Relaxed point defects in Zn5Mg4Al5BeNaLi4Te20 (I-4)

Each is one defect in a periodic cell, named by the atoms that it adds and removes. Nearby atoms may have rearranged, and its site needn't be the most stable one. Unless it was free, the lattice is the bulk crystal's, which may come from another functional.

Na in place of one Te atom (Al10Be2Li8Mg8Na3Te39Zn10, charge -1), relaxed in r2SCAN:
80
Lattice="0 0 12.2809 14.0416 0 0 0 14.0416 0" pbc="T T T"
Al 12.668 4.221 0.011
Al 6.983 7.014 0.027
Zn 0.041 0.042 0.082
Mg 11.258 8.351 0.124
Al 1.47 9.828 0.112
Te 6.161 2.298 1.449
Te 2.236 0.646 1.524
Te 10.617 3.44 1.468
Te 7.956 11.745 1.465
Te 11.905 13.352 1.474
Te 0.606 5.003 1.594
Te 4.956 6.374 1.595
Te 8.981 7.644 1.608
Te 3.508 10.505 1.643
Te 13.543 8.961 1.683
Zn 11.332 1.404 3
Li 1.476 2.821 3.007
Li 9.717 5.472 3.046
Li 12.582 11.184 3.017
Na 6.979 14.012 3.015
Zn 5.59 4.301 3.123
Be 0.009 6.935 3.05
Zn 2.781 12.578 3.113
Zn 8.466 9.74 3.162
Li 4.122 8.408 3.299
Te 12.008 6.266 4.248
Te 13.408 1.997 4.523
Te 9.255 0.941 4.602
Te 3.527 3.6 4.637
Te 10.55 10.367 4.644
Te 0.642 11.999 4.565
Te 7.647 4.877 4.725
Te 1.819 7.61 4.658
Te 6.373 9.162 4.714
Te 4.793 13.154 4.75
Mg 12.667 4.224 6.046
Al 2.76 5.63 6.142
Al 11.751 8.194 6.06
Mg 9.864 12.74 6.078
Al 14.023 14.027 6.093
Al 8.458 2.849 6.229
Zn 7.058 7.057 6.243
Mg 4.23 1.395 6.259
Al 5.641 11.171 6.277
Mg 0.901 9.815 6.362
Te 9.307 7.678 7.549
Te 4.832 6.354 7.637
Te 1.953 0.688 7.721
Te 10.484 3.563 7.729
Te 0.772 4.933 7.718
Te 3.545 10.466 7.666
Te 12.132 13.259 7.715
Te 6.529 1.939 7.811
Na 11.158 10.373 7.819
Te 7.67 12.005 7.8
Zn 14.04 10.966 8.601
Na 13.677 7.693 8.706
Li 5.612 4.184 9.145
Li 11.269 1.354 9.203
Zn 1.335 2.798 9.204
Zn 9.793 5.694 9.203
Zn 4.16 8.418 9.191
Be 7.099 13.983 9.213
Li 8.471 9.721 9.347
Li 2.897 12.61 9.276
Te 9.068 0.472 10.619
Te 5.104 13.492 10.648
Te 3.462 3.417 10.672
Te 7.698 5.044 10.701
Te 11.914 6.2 10.735
Te 2.046 7.885 10.703
Te 6.266 8.977 10.713
Te 13.382 2.137 10.823
Te 10.751 10.517 10.763
Te 0.817 11.941 10.967
Mg 8.427 2.756 12.142
Al 4.213 1.415 12.204
Mg 2.78 5.658 12.238
Mg 5.657 11.227 12.25
Al 9.919 12.526 12.176

Na in place of one Te atom (Al10Be2Li8Mg8Na3Te39Zn10, charge -3), loosely relaxed in r2SCAN:
80
Lattice="0 0 12.2809 14.0416 0 0 0 14.0416 0" pbc="T T T"
Al 12.648 4.199 0.03
Al 6.997 7.014 0.032
Zn 0.04 14.031 0.043
Al 1.442 9.864 0.098
Mg 11.261 8.38 0.152
Te 6.15 2.296 1.408
Te 2.239 0.703 1.456
Te 10.612 3.451 1.538
Te 7.863 11.776 1.544
Te 11.892 13.355 1.493
Te 0.627 4.956 1.566
Te 4.977 6.343 1.581
Te 8.972 7.673 1.637
Te 3.49 10.553 1.623
Te 13.567 8.952 1.697
Zn 11.341 1.397 3.035
Li 1.481 2.807 3.026
Be 0.072 6.89 3.029
Na 6.977 0.055 3.069
Zn 5.618 4.276 3.136
Li 9.79 5.551 3.148
Li 12.63 11.18 3.067
Zn 2.819 12.683 3.064
Li 4.23 8.436 3.211
Zn 8.472 9.771 3.239
Te 12.104 6.398 4.316
Te 2.022 7.472 4.468
Te 0.72 12.126 4.487
Te 9.27 0.935 4.647
Te 13.401 2.04 4.555
Te 3.563 3.519 4.641
Te 7.639 4.884 4.746
Te 6.376 9.143 4.742
Te 10.578 10.429 4.655
Te 4.82 13.147 4.761
Mg 12.6 4.288 6.041
Al 12.384 8.54 5.998
Al 2.752 5.571 6.101
Mg 0.861 9.736 6.066
Mg 9.88 12.715 6.096
Al 14.012 14.037 6.096
Al 8.458 2.863 6.232
Mg 4.237 1.352 6.284
Al 5.646 11.148 6.294
Zn 7.036 7.065 6.438
Te 9.29 7.676 7.538
Te 3.507 10.453 7.613
Te 1.943 0.69 7.735
Te 0.731 4.932 7.684
Te 4.745 6.315 7.659
Te 12.133 13.209 7.7
Te 6.534 1.934 7.822
Te 10.466 3.561 7.76
Te 7.687 11.996 7.825
Na 11.023 10.271 7.918
Zn 13.926 10.615 8.5
Na 13.591 7.674 8.743
Li 5.638 4.203 9.133
Li 11.257 1.304 9.182
Zn 1.298 2.823 9.177
Zn 9.769 5.762 9.19
Zn 4.116 8.427 9.156
Be 7.1 13.97 9.22
Li 8.417 9.629 9.327
Li 2.806 12.555 9.263
Te 3.457 3.447 10.611
Te 5.071 13.484 10.608
Te 9.047 0.482 10.651
Te 7.701 5.039 10.718
Te 2.043 7.893 10.715
Te 6.226 8.966 10.724
Te 13.358 2.126 10.814
Te 11.876 6.185 10.791
Te 10.608 10.535 10.84
Te 0.705 11.898 10.915
Al 4.204 1.441 12.141
Mg 8.447 2.779 12.169
Mg 2.791 5.663 12.224
Mg 5.637 11.23 12.241
Al 9.842 12.534 12.26

Na in place of one Te atom (Al10Be2Li8Mg8Na3Te39Zn10, charge -2, atomic moments summing to 0.3 μB), loosely relaxed in r2SCAN:
80
Lattice="0 0 12.2809 14.0416 0 0 0 14.0416 0" pbc="T T T"
Al 12.667 4.209 0.016
Al 6.984 7.014 0.035
Zn 0.026 0.014 0.054
Mg 11.261 8.358 0.15
Al 1.45 9.842 0.109
Te 6.152 2.297 1.43
Te 2.224 0.668 1.485
Te 10.624 3.453 1.504
Te 7.902 11.77 1.517
Te 11.893 13.356 1.484
Te 0.634 4.967 1.568
Te 4.964 6.357 1.598
Te 8.972 7.659 1.631
Te 3.497 10.531 1.629
Te 13.558 8.95 1.701
Zn 11.344 1.405 3.02
Li 1.482 2.807 3.026
Be 0.062 6.892 3.024
Li 12.606 11.187 3.039
Na 6.974 0.024 3.065
Zn 5.609 4.287 3.14
Li 9.759 5.517 3.111
Zn 2.795 12.628 3.088
Li 4.185 8.429 3.248
Zn 8.446 9.753 3.201
Te 12.073 6.327 4.272
Te 0.675 12.06 4.531
Te 9.269 0.945 4.632
Te 13.405 2.022 4.555
Te 3.553 3.551 4.65
Te 1.938 7.529 4.552
Te 10.549 10.414 4.636
Te 7.646 4.891 4.747
Te 6.367 9.15 4.739
Te 4.8 13.147 4.762
Al 12.222 8.456 5.898
Mg 12.643 4.269 6.063
Al 2.78 5.603 6.122
Mg 9.866 12.733 6.097
Al 14.017 14.029 6.101
Al 8.462 2.864 6.239
Mg 0.8 9.729 6.176
Mg 4.235 1.366 6.283
Zn 7.073 7.073 6.348
Al 5.622 11.153 6.293
Te 9.337 7.677 7.529
Te 3.484 10.45 7.623
Te 1.944 0.691 7.736
Te 0.77 4.953 7.708
Te 4.808 6.343 7.652
Te 12.136 13.211 7.718
Te 6.535 1.936 7.823
Te 10.481 3.562 7.753
Te 7.661 11.992 7.816
Na 11.063 10.287 7.859
Zn 14.018 10.839 8.524
Na 13.628 7.718 8.724
Li 5.638 4.198 9.144
Li 11.256 1.317 9.193
Zn 1.315 2.815 9.192
Zn 9.782 5.737 9.194
Zn 4.113 8.423 9.172
Be 7.091 13.974 9.222
Li 8.426 9.635 9.328
Li 2.836 12.576 9.276
Te 9.052 0.469 10.644
Te 3.463 3.433 10.636
Te 5.076 13.485 10.628
Te 7.711 5.046 10.718
Te 2.023 7.886 10.709
Te 6.223 8.968 10.722
Te 13.365 2.129 10.812
Te 11.904 6.194 10.763
Te 10.661 10.508 10.803
Te 0.737 11.908 10.945
Al 4.203 1.43 12.172
Mg 8.441 2.767 12.162
Mg 2.795 5.664 12.222
Mg 5.647 11.234 12.247
Al 9.875 12.519 12.221

Na in place of one Be atom (Al10BeLi8Mg8Na3Te40Zn10, charge -1), relaxed in r2SCAN:
80
Lattice="0 0 12.2809 14.0416 0 0 0 14.0416 0" pbc="T T T"
Al 7.019 7.02 0.051
Te 2.152 0.64 1.444
Te 0.62 4.724 1.417
Te 13.419 9.311 1.42
Te 11.887 13.399 1.443
Te 6.122 2.258 1.465
Te 10.612 3.458 1.538
Te 3.426 10.58 1.54
Te 7.912 11.784 1.464
Te 4.996 6.351 1.585
Te 9.04 7.689 1.587
Zn 11.3 1.408 3.03
Li 1.467 2.757 3.026
Li 12.577 11.283 3.025
Zn 2.737 12.631 3.03
Na 7.021 0.001 3.07
Zn 5.61 4.283 3.11
Li 9.78 5.554 3.114
Na 0.002 7.018 3.069
Li 4.265 8.486 3.115
Zn 8.429 9.761 3.109
Te 13.372 2.021 4.553
Te 3.562 3.593 4.603
Te 10.48 10.448 4.6
Te 0.669 12.019 4.556
Te 9.278 0.893 4.679
Te 7.661 4.867 4.696
Te 11.75 6.399 4.72
Te 2.293 7.642 4.722
Te 6.38 9.175 4.698
Te 4.763 13.146 4.673
Al -0.001 -0.001 6.09
Mg 12.601 4.219 6.15
Mg 4.244 1.392 6.187
Al 8.44 2.842 6.221
Al 2.935 5.623 6.172
Zn 7.021 7.02 6.196
Al 11.105 8.416 6.168
Mg 1.439 9.821 6.153
Al 5.598 11.199 6.221
Mg 9.797 12.644 6.188
Te 0.892 4.765 7.602
Te 13.144 9.274 7.602
Te 1.998 0.654 7.662
Te 4.959 6.287 7.74
Te 9.082 7.753 7.739
Te 12.042 13.383 7.664
Te 6.488 1.962 7.783
Te 10.408 3.552 7.788
Te 3.629 10.491 7.791
Te 7.55 12.077 7.783
Be 7.022 0 9.211
Li 11.147 1.369 9.209
Zn 1.357 2.712 9.187
Li 5.652 4.124 9.21
Zn 9.733 5.662 9.234
Na 0 7.021 9.211
Zn 4.307 8.38 9.235
Li 8.391 9.915 9.21
Zn 12.682 11.326 9.189
Li 2.895 12.675 9.214
Te 8.984 0.531 10.638
Te 3.469 3.389 10.63
Te 10.572 10.65 10.634
Te 5.058 13.512 10.64
Te 13.308 2.06 10.682
Te 0.732 11.98 10.683
Te 7.675 5.021 10.759
Te 11.787 6.124 10.819
Te 2.254 7.914 10.822
Te 6.365 9.02 10.759
Zn -0.001 0 12.226
Al 4.175 1.421 12.2
Mg 8.412 2.775 12.234
Mg 5.624 11.264 12.234
Al 9.862 12.619 12.2
Al 12.644 4.082 12.25
Mg 2.799 5.579 12.269
Mg 11.24 8.457 12.271
Al 1.395 9.956 12.252

Li in place of one Te atom (Al10Be2Li9Mg8Na2Te39Zn10, charge +3), loosely relaxed in r2SCAN:
80
Lattice="0 0 12.2809 14.0416 0 0 0 14.0416 0" pbc="T T T"
Al 7.023 6.963 0.01
Zn 0.023 0.091 0.092
Al 12.634 4.211 0.066
Mg 2.76 5.605 0.06
Mg 11.268 8.312 0.126
Al 1.442 9.79 0.151
Te 2.179 0.752 1.516
Te 6.173 2.186 1.48
Te 7.86 11.832 1.531
Te 11.88 13.366 1.472
Te 10.612 3.452 1.561
Te 5.031 6.274 1.559
Te 9.013 7.619 1.63
Te 0.532 5.033 1.683
Te 13.497 8.996 1.69
Te 3.466 10.496 1.698
Li 12.551 11.194 2.924
Zn 2.766 12.708 2.923
Zn 11.291 1.381 3.042
Be 0.068 7.047 3.03
Zn 8.237 9.712 2.982
Li 1.448 2.873 3.097
Zn 5.655 4.214 3.088
Li 4.221 8.234 3.134
Li 9.837 5.49 3.151
Na 6.894 14.02 3.238
Te 12.123 6.404 4.527
Te 0.619 12.059 4.511
Te 13.38 1.957 4.566
Te 3.587 3.564 4.607
Te 1.938 7.573 4.579
Te 10.432 10.401 4.62
Te 9.285 0.842 4.695
Te 7.687 4.817 4.708
Te 6.316 9.146 4.74
Te 4.635 13.047 4.816
Mg 2.66 10.241 5.147
Al 10.571 8.053 5.667
Al 2.82 5.569 6.105
Li 12.742 10.999 6.072
Al 0.104 0.044 6.153
Mg 12.651 4.117 6.159
Zn 6.876 6.902 6.161
Mg 4.212 1.401 6.278
Al 8.429 2.783 6.255
Mg 9.696 12.669 6.273
Al 5.662 11.158 6.363
Te 0.828 4.845 7.658
Te 4.819 6.272 7.676
Te 9.073 7.573 7.664
Te 12.133 13.143 7.692
Te 1.982 0.696 7.803
Te 6.49 1.918 7.828
Te 10.467 3.473 7.754
Te 3.591 10.396 7.756
Te 7.581 12.025 7.906
Na 13.955 7.394 8.87
Li 5.609 4.126 9.187
Li 8.463 9.797 9.185
Li 2.891 12.607 9.205
Li 11.232 1.334 9.274
Zn 1.348 2.81 9.278
Zn 9.819 5.507 9.276
Zn 4.268 8.315 9.263
Be 7.011 14.022 9.287
Zn 12.643 11.733 9.836
Te 9.022 0.488 10.646
Te 3.453 3.438 10.713
Te 7.701 4.983 10.714
Te 11.906 6.185 10.738
Te 6.362 8.977 10.735
Te 5.027 13.475 10.674
Te 13.353 2.15 10.833
Te 2.145 7.877 10.797
Te 10.594 10.54 10.784
Te 0.858 11.947 10.966
Al 4.212 1.432 12.21
Mg 8.427 2.749 12.228
Mg 5.639 11.221 12.241
Al 9.825 12.615 12.263

Li in place of one Te atom (Al10Be2Li9Mg8Na2Te39Zn10, charge -1), relaxed in r2SCAN:
80
Lattice="0 0 12.2809 14.0416 0 0 0 14.0416 0" pbc="T T T"
Al 12.641 4.221 0.032
Al 6.996 7.012 0.024
Mg 11.261 8.388 0.031
Zn 0.032 0.054 0.092
Al 1.476 9.834 0.124
Te 8.023 11.697 1.38
Te 11.895 13.321 1.442
Te 2.216 0.659 1.538
Te 6.149 2.258 1.473
Te 10.601 3.434 1.504
Te 0.559 5.038 1.632
Te 4.963 6.376 1.596
Te 9.021 7.648 1.577
Te 3.521 10.506 1.641
Te 13.514 8.983 1.661
Zn 11.289 1.358 3.001
Li 1.441 2.839 3.018
Li 12.555 11.174 3.045
Na 7.024 13.933 2.975
Zn 5.581 4.283 3.109
Li 9.754 5.508 3.073
Be 14.006 6.984 3.089
Zn 2.781 12.583 3.104
Zn 8.486 9.729 3.153
Li 4.117 8.408 3.304
Te 11.991 6.352 4.359
Te 13.371 1.982 4.521
Te 9.25 0.866 4.642
Te 3.503 3.619 4.628
Te 0.641 12.005 4.561
Te 7.644 4.846 4.695
Te 1.804 7.643 4.67
Te 6.373 9.166 4.696
Te 10.532 10.367 4.7
Te 4.799 13.17 4.724
Mg 12.646 4.223 6.047
Al 2.726 5.638 6.145
Al 14.011 14.025 6.095
Mg 4.212 1.408 6.24
Al 8.445 2.82 6.213
Zn 7.014 7.013 6.208
Al 11.569 8.245 6.226
Al 5.638 11.184 6.247
Mg 9.848 12.672 6.174
Mg 1.027 9.881 6.389
Te 4.807 6.347 7.628
Te 9.197 7.641 7.57
Te 1.942 0.701 7.718
Te 10.465 3.54 7.719
Te 0.744 4.939 7.725
Te 3.58 10.478 7.688
Te 12.15 13.202 7.737
Te 6.502 1.953 7.803
Li 11.668 10.432 7.787
Te 7.614 12.017 7.814
Zn 0.071 10.968 8.649
Na 13.657 7.719 8.74
Li 11.27 1.338 9.191
Zn 1.319 2.809 9.212
Li 5.591 4.189 9.153
Zn 9.757 5.662 9.197
Zn 4.185 8.409 9.206
Li 8.516 9.753 9.234
Be 7.071 14.005 9.205
Li 2.911 12.643 9.268
Te 9.062 0.478 10.595
Te 10.824 10.514 10.561
Te 3.44 3.428 10.691
Te 7.679 5.015 10.717
Te 11.889 6.171 10.724
Te 2.056 7.892 10.713
Te 6.312 8.97 10.686
Te 5.098 13.503 10.66
Te 13.367 2.142 10.835
Te 0.863 11.962 10.985
Al 9.969 12.491 12.063
Al 4.195 1.418 12.215
Mg 8.416 2.739 12.17
Mg 5.671 11.212 12.226
Mg 2.755 5.663 12.273

Li in place of one Te atom (Al10Be2Li9Mg8Na2Te39Zn10, charge -3), relaxed in r2SCAN:
80
Lattice="0 0 12.2809 14.0416 0 0 0 14.0416 0" pbc="T T T"
Al 12.63 4.198 0.047
Al 7.012 7.05 0.004
Mg 11.278 8.469 0.031
Zn 0.036 0.005 0.074
Al 1.455 9.876 0.117
Te 6.134 2.301 1.422
Te 2.216 0.706 1.496
Te 10.595 3.426 1.543
Te 7.889 11.774 1.486
Te 11.887 13.344 1.481
Te 0.599 4.997 1.591
Te 4.99 6.397 1.578
Te 9.015 7.712 1.576
Te 3.491 10.559 1.64
Te 13.538 8.98 1.683
Zn 11.293 1.349 3.043
Li 1.46 2.828 3.03
Be 0.018 6.934 3.045
Na 6.956 0.013 3.061
Zn 5.609 4.305 3.106
Li 9.764 5.551 3.08
Li 12.591 11.192 3.086
Zn 2.706 12.654 3.11
Zn 8.408 9.773 3.177
Li 4.177 8.453 3.25
Te 12.04 6.355 4.303
Te 13.388 1.984 4.539
Te 1.926 7.545 4.534
Te 3.546 3.578 4.628
Te 9.255 0.846 4.686
Te 7.648 4.856 4.711
Te 6.359 9.155 4.746
Te 10.517 10.374 4.676
Te 0.669 11.979 4.66
Te 4.755 13.15 4.762
Mg 12.613 4.244 6.014
Al 2.74 5.613 6.115
Al 13.999 14.028 6.14
Al 8.444 2.827 6.216
Al 11.905 8.29 6.235
Mg 9.828 12.625 6.23
Mg 4.213 1.386 6.262
Zn 7.071 7.027 6.348
Al 5.585 11.165 6.298
Mg 0.863 9.619 6.405
Li 12.46 10.82 6.649
Te 9.342 7.682 7.507
Te 4.779 6.342 7.635
Te 1.938 0.731 7.746
Te 10.463 3.559 7.722
Te 0.715 4.943 7.678
Te 3.465 10.439 7.654
Te 6.501 1.96 7.817
Te 12.112 13.253 7.764
Te 7.592 12.014 7.855
Na 13.598 7.62 8.798
Zn 13.491 10.504 8.969
Li 5.609 4.22 9.14
Li 11.214 1.362 9.22
Zn 1.29 2.846 9.209
Zn 9.777 5.732 9.163
Zn 4.169 8.427 9.192
Li 8.628 9.751 9.202
Li 2.82 12.591 9.241
Be 7.053 14.006 9.234
Te 9.016 0.504 10.649
Te 3.439 3.483 10.639
Te 10.84 10.615 10.624
Te 5.044 13.499 10.628
Te 7.702 5.054 10.701
Te 2.061 7.907 10.726
Te 6.331 9.006 10.658
Te 13.347 2.133 10.833
Te 11.858 6.172 10.789
Te 0.788 11.945 10.949
Al 4.17 1.454 12.163
Mg 8.425 2.786 12.169
Mg 5.63 11.227 12.225
Al 9.89 12.49 12.167
Mg 2.78 5.693 12.253

Li in place of one Te atom (Al10Be2Li9Mg8Na2Te39Zn10, charge +2, atomic moments summing to 0.3 μB), relaxed in r2SCAN:
80
Lattice="0 0 12.2809 14.0416 0 0 0 14.0416 0" pbc="T T T"
Mg 2.728 5.629 0.02
Al 7.016 6.957 0.004
Zn 0.013 0.067 0.082
Al 12.636 4.217 0.052
Mg 11.28 8.292 0.121
Al 1.418 9.752 0.117
Te 2.175 0.704 1.515
Te 6.166 2.191 1.489
Te 5.004 6.277 1.542
Te 7.868 11.798 1.526
Te 11.876 13.366 1.477
Te 10.612 3.473 1.56
Te 9.006 7.619 1.602
Te 3.454 10.47 1.639
Te 0.536 5.021 1.672
Te 13.499 8.981 1.703
Zn 2.746 12.637 2.941
Zn 11.29 1.397 3.042
Zn 8.305 9.692 3.032
Li 12.51 11.181 2.954
Li 1.442 2.846 3.077
Zn 5.619 4.223 3.099
Be 0.009 7.001 3.078
Li 4.239 8.265 3.134
Li 9.821 5.534 3.17
Na 6.915 14.004 3.222
Te 12.081 6.409 4.493
Te 0.598 12.019 4.543
Te 13.382 1.961 4.576
Te 3.559 3.553 4.624
Te 1.963 7.527 4.55
Te 10.425 10.389 4.611
Te 9.285 0.853 4.693
Te 7.673 4.816 4.7
Te 6.333 9.131 4.74
Te 4.642 13.05 4.795
Mg 2.484 10.135 5.329
Mg 12.678 4.183 6.125
Al 2.829 5.564 6.139
Al 11.131 8.282 6.074
Al 0.085 0.031 6.159
Zn 6.984 6.926 6.181
Li 12.69 10.847 6.168
Mg 9.716 12.627 6.205
Mg 4.227 1.384 6.268
Al 8.452 2.805 6.251
Al 5.669 11.154 6.331
Te 9.15 7.611 7.647
Te 10.485 3.517 7.745
Te 0.822 4.908 7.703
Te 4.857 6.284 7.663
Te 12.113 13.151 7.685
Te 1.975 0.714 7.792
Te 6.503 1.926 7.818
Te 3.625 10.419 7.8
Te 7.591 12.026 7.882
Na 13.769 7.593 8.614
Li 11.223 1.355 9.248
Li 5.616 4.133 9.19
Li 8.438 9.766 9.183
Li 2.87 12.635 9.223
Zn 1.336 2.835 9.274
Zn 9.824 5.589 9.259
Zn 4.218 8.279 9.277
Be 7.024 14.02 9.268
Zn 12.625 11.694 9.787
Te 9.025 0.489 10.646
Te 3.453 3.428 10.718
Te 7.718 4.984 10.709
Te 11.95 6.193 10.71
Te 2.024 7.85 10.703
Te 6.315 8.961 10.729
Te 5.038 13.475 10.667
Te 13.35 2.14 10.83
Te 10.584 10.527 10.783
Te 0.826 11.925 10.948
Al 4.21 1.418 12.218
Mg 8.427 2.754 12.232
Mg 5.636 11.213 12.235
Al 9.825 12.606 12.262

Mg in place of one Te atom (Al10Be2Li8Mg9Na2Te39Zn10, charge +2), relaxed in r2SCAN:
80
Lattice="0 0 12.2809 14.0416 0 0 0 14.0416 0" pbc="T T T"
Al 12.631 4.216 0.047
Mg 2.72 5.638 0.018
Al 7.022 6.952 -0.001
Zn 0.004 0.053 0.067
Mg 11.286 8.281 0.112
Al 1.415 9.741 0.102
Te 2.161 0.675 1.519
Te 6.153 2.211 1.482
Te 4.999 6.291 1.535
Te 7.857 11.79 1.498
Te 11.875 13.361 1.47
Te 10.605 3.474 1.555
Te 9.01 7.618 1.595
Te 3.461 10.46 1.603
Te 0.529 5.01 1.666
Te 13.501 8.981 1.702
Zn 2.838 12.62 2.928
Zn 11.286 1.398 3.032
Zn 8.312 9.699 3.019
Li 12.497 11.18 2.964
Li 1.443 2.837 3.066
Zn 5.615 4.244 3.099
Be 14.017 6.978 3.074
Li 4.26 8.302 3.133
Li 9.824 5.543 3.172
Na 6.926 14.01 3.18
Te 12.064 6.431 4.493
Te 1.982 7.466 4.496
Te 13.38 1.964 4.573
Te 3.555 3.549 4.62
Te 10.411 10.39 4.596
Te 0.59 11.982 4.615
Te 9.279 0.866 4.687
Te 7.674 4.825 4.699
Te 6.349 9.135 4.735
Te 4.658 13.085 4.789
Mg 2.27 9.96 5.542
Mg 12.692 4.216 6.113
Al 0.077 0.06 6.173
Al 2.837 5.55 6.152
Zn 7.05 6.955 6.188
Al 11.309 8.35 6.163
Mg 9.672 12.617 6.163
Mg 4.235 1.401 6.272
Al 8.454 2.818 6.251
Al 5.654 11.158 6.298
Mg 12.768 10.655 6.41
Te 4.88 6.3 7.646
Te 9.226 7.634 7.63
Te 10.498 3.525 7.731
Te 0.818 4.95 7.718
Te 12.087 13.153 7.682
Te 1.968 0.74 7.795
Te 6.507 1.939 7.824
Te 3.638 10.435 7.828
Te 7.57 12.026 7.87
Na 13.718 7.703 8.551
Li 5.615 4.151 9.196
Zn 9.849 5.61 9.247
Li 8.428 9.753 9.156
Li 2.856 12.656 9.228
Li 11.197 1.401 9.286
Zn 1.322 2.865 9.275
Zn 4.215 8.263 9.286
Be 7.017 14.022 9.257
Zn 12.62 11.627 9.766
Te 9.016 0.482 10.643
Te 3.446 3.432 10.719
Te 7.736 4.991 10.693
Te 11.978 6.19 10.7
Te 2.003 7.84 10.682
Te 6.32 8.948 10.717
Te 5.029 13.488 10.657
Te 13.349 2.135 10.828
Te 10.566 10.514 10.772
Te 0.811 11.91 10.927
Al 4.196 1.419 12.221
Mg 8.418 2.759 12.222
Mg 5.63 11.209 12.202
Al 9.824 12.596 12.251

Mg in place of one Te atom (Al10Be2Li8Mg9Na2Te39Zn10, charge +4), loosely relaxed in r2SCAN:
80
Lattice="0 0 12.2809 14.0416 0 0 0 14.0416 0" pbc="T T T"
Al 7.102 7.053 -0.001
Zn 0.055 13.914 0.036
Al 12.613 4.247 0.09
Mg 11.323 8.398 0.059
Al 1.512 9.814 0.063
Mg 2.866 5.723 0.257
Te 2.157 0.699 1.44
Te 7.905 11.741 1.448
Te 6.224 2.142 1.536
Te 3.548 10.562 1.544
Te 11.922 13.339 1.456
Te 10.609 3.459 1.556
Te 5.16 6.405 1.65
Te 9.097 7.686 1.577
Te 13.592 8.97 1.603
Te 0.541 4.965 1.696
Li 12.541 11.089 2.92
Zn 2.845 12.678 2.898
Zn 11.2 1.341 2.954
Li 1.455 2.767 3.041
Zn 5.778 4.272 3.019
Be 0.04 7.008 3.014
Li 9.831 5.585 3.095
Zn 8.427 9.742 3.086
Li 4.232 8.457 3.187
Na 6.876 13.812 3.179
Te 12.025 6.656 4.365
Te 0.722 11.827 4.353
Te 3.647 3.538 4.451
Te 1.988 7.455 4.501
Te 13.341 1.928 4.603
Te 10.465 10.557 4.608
Te 9.241 0.842 4.652
Te 7.761 4.852 4.71
Te 6.388 9.173 4.696
Te 4.553 13.149 4.89
Al 13.484 13.589 5.559
Mg 4.924 1.595 5.879
Mg 12.575 4.532 5.895
Al 3.005 5.536 5.971
Zn 7.05 7.019 6.141
Al 11.191 8.521 6.077
Mg 1.42 9.7 6.09
Al 8.566 2.831 6.192
Al 5.614 11.146 6.262
Mg 9.697 12.668 6.26
Te 0.966 4.312 7.446
Te 4.882 6.308 7.603
Te 9.217 7.656 7.599
Te 13.193 9.238 7.608
Mg 13.101 2.092 7.663
Te 10.637 3.613 7.7
Te 3.573 10.38 7.718
Te 12.189 13.387 7.771
Te 6.694 2.036 7.887
Te 7.529 12.037 7.856
Na 0.213 6.834 8.934
Li 5.707 4.255 9.137
Li 8.495 9.803 9.132
Zn 4.285 8.341 9.242
Be 7.028 14.005 9.243
Zn 9.858 5.742 9.308
Li 2.945 12.434 9.31
Zn 12.751 11.118 9.366
Li 10.963 1.509 9.486
Zn 1.4 3.286 9.812
Te 6.404 8.981 10.646
Te 5.009 13.56 10.594
Te 8.946 0.458 10.716
Te 7.772 5.03 10.717
Te 10.605 10.572 10.702
Te 13.375 2.105 10.798
Te 11.991 6.182 10.751
Te 2.248 7.818 10.823
Te 0.757 11.868 10.802
Te 3.656 3.572 10.853
Mg 5.689 11.238 12.118
Mg 8.407 2.773 12.226
Al 9.869 12.555 12.241
Al 4.251 1.417 12.263

Mg in place of one Te atom (Al10Be2Li8Mg9Na2Te39Zn10, charge -2), relaxed in r2SCAN:
80
Lattice="0 0 12.2809 14.0416 0 0 0 14.0416 0" pbc="T T T"
Mg 2.743 5.685 0.029
Zn 0.004 0.027 0.075
Al 1.473 9.882 0.08
Te 6.137 2.288 1.399
Te 2.203 0.717 1.486
Te 10.589 3.518 1.546
Te 9.05 7.718 1.501
Te 7.799 11.868 1.466
Te 11.829 13.394 1.458
Te 0.5 5.054 1.62
Te 5.004 6.393 1.559
Te 13.507 9.016 1.613
Te 3.517 10.556 1.594
Zn 11.292 1.416 3.007
Li 1.431 2.864 2.994
Zn 8.385 9.791 3.02
Li 12.578 11.223 3.004
Zn 2.755 12.645 3.025
Na 6.97 0.081 3.114
Zn 5.613 4.293 3.053
Li 9.854 5.667 3.127
Be 13.994 7.032 3.068
Li 4.196 8.454 3.192
Te 13.383 1.993 4.515
Te 12.036 6.554 4.504
Te 1.946 7.568 4.486
Te 10.424 10.453 4.501
Te 0.699 11.997 4.515
Te 3.555 3.573 4.563
Te 7.672 4.868 4.637
Te 9.285 0.908 4.668
Te 6.371 9.176 4.675
Te 4.755 13.157 4.721
Mg 12.61 4.261 5.988
Al 2.754 5.597 6.045
Mg 9.875 12.64 6.135
Al 14.02 13.991 6.063
Mg 4.203 1.389 6.223
Al 8.448 2.861 6.193
Zn 6.952 6.984 6.166
Al 5.687 11.207 6.235
Al 11.293 8.568 6.284
Mg 1.352 9.782 6.285
Te 0.783 4.83 7.607
Te 4.776 6.327 7.588
Te 9.064 7.65 7.568
Te 1.939 0.684 7.696
Te 10.472 3.552 7.702
Mg 12.936 10.323 7.66
Te 3.68 10.489 7.716
Te 12.151 13.114 7.664
Te 6.482 2.009 7.764
Te 7.642 12.099 7.783
Na 13.877 7.517 8.555
Li 11.251 1.277 9.147
Li 5.576 4.215 9.144
Be 7.042 0.032 9.181
Zn 1.305 2.767 9.203
Zn 9.783 5.686 9.168
Zn 4.229 8.388 9.208
Li 8.49 9.824 9.158
Li 2.781 12.593 9.226
Zn 13.271 9.75 10.237
Te 8.995 0.603 10.603
Te 5.02 13.547 10.563
Te 3.406 3.478 10.667
Te 7.681 5.061 10.672
Te 11.924 6.174 10.658
Te 2.126 7.887 10.725
Te 6.337 9.019 10.671
Te 10.566 10.734 10.685
Te 13.33 2.13 10.81
Te 0.756 11.972 10.949
Al 4.167 1.451 12.156
Mg 8.422 2.843 12.177
Mg 11.288 8.474 12.165
Mg 5.607 11.28 12.153
Al 9.768 12.653 12.195
Al 12.597 4.223 12.274
Al 7.023 7.049 12.265
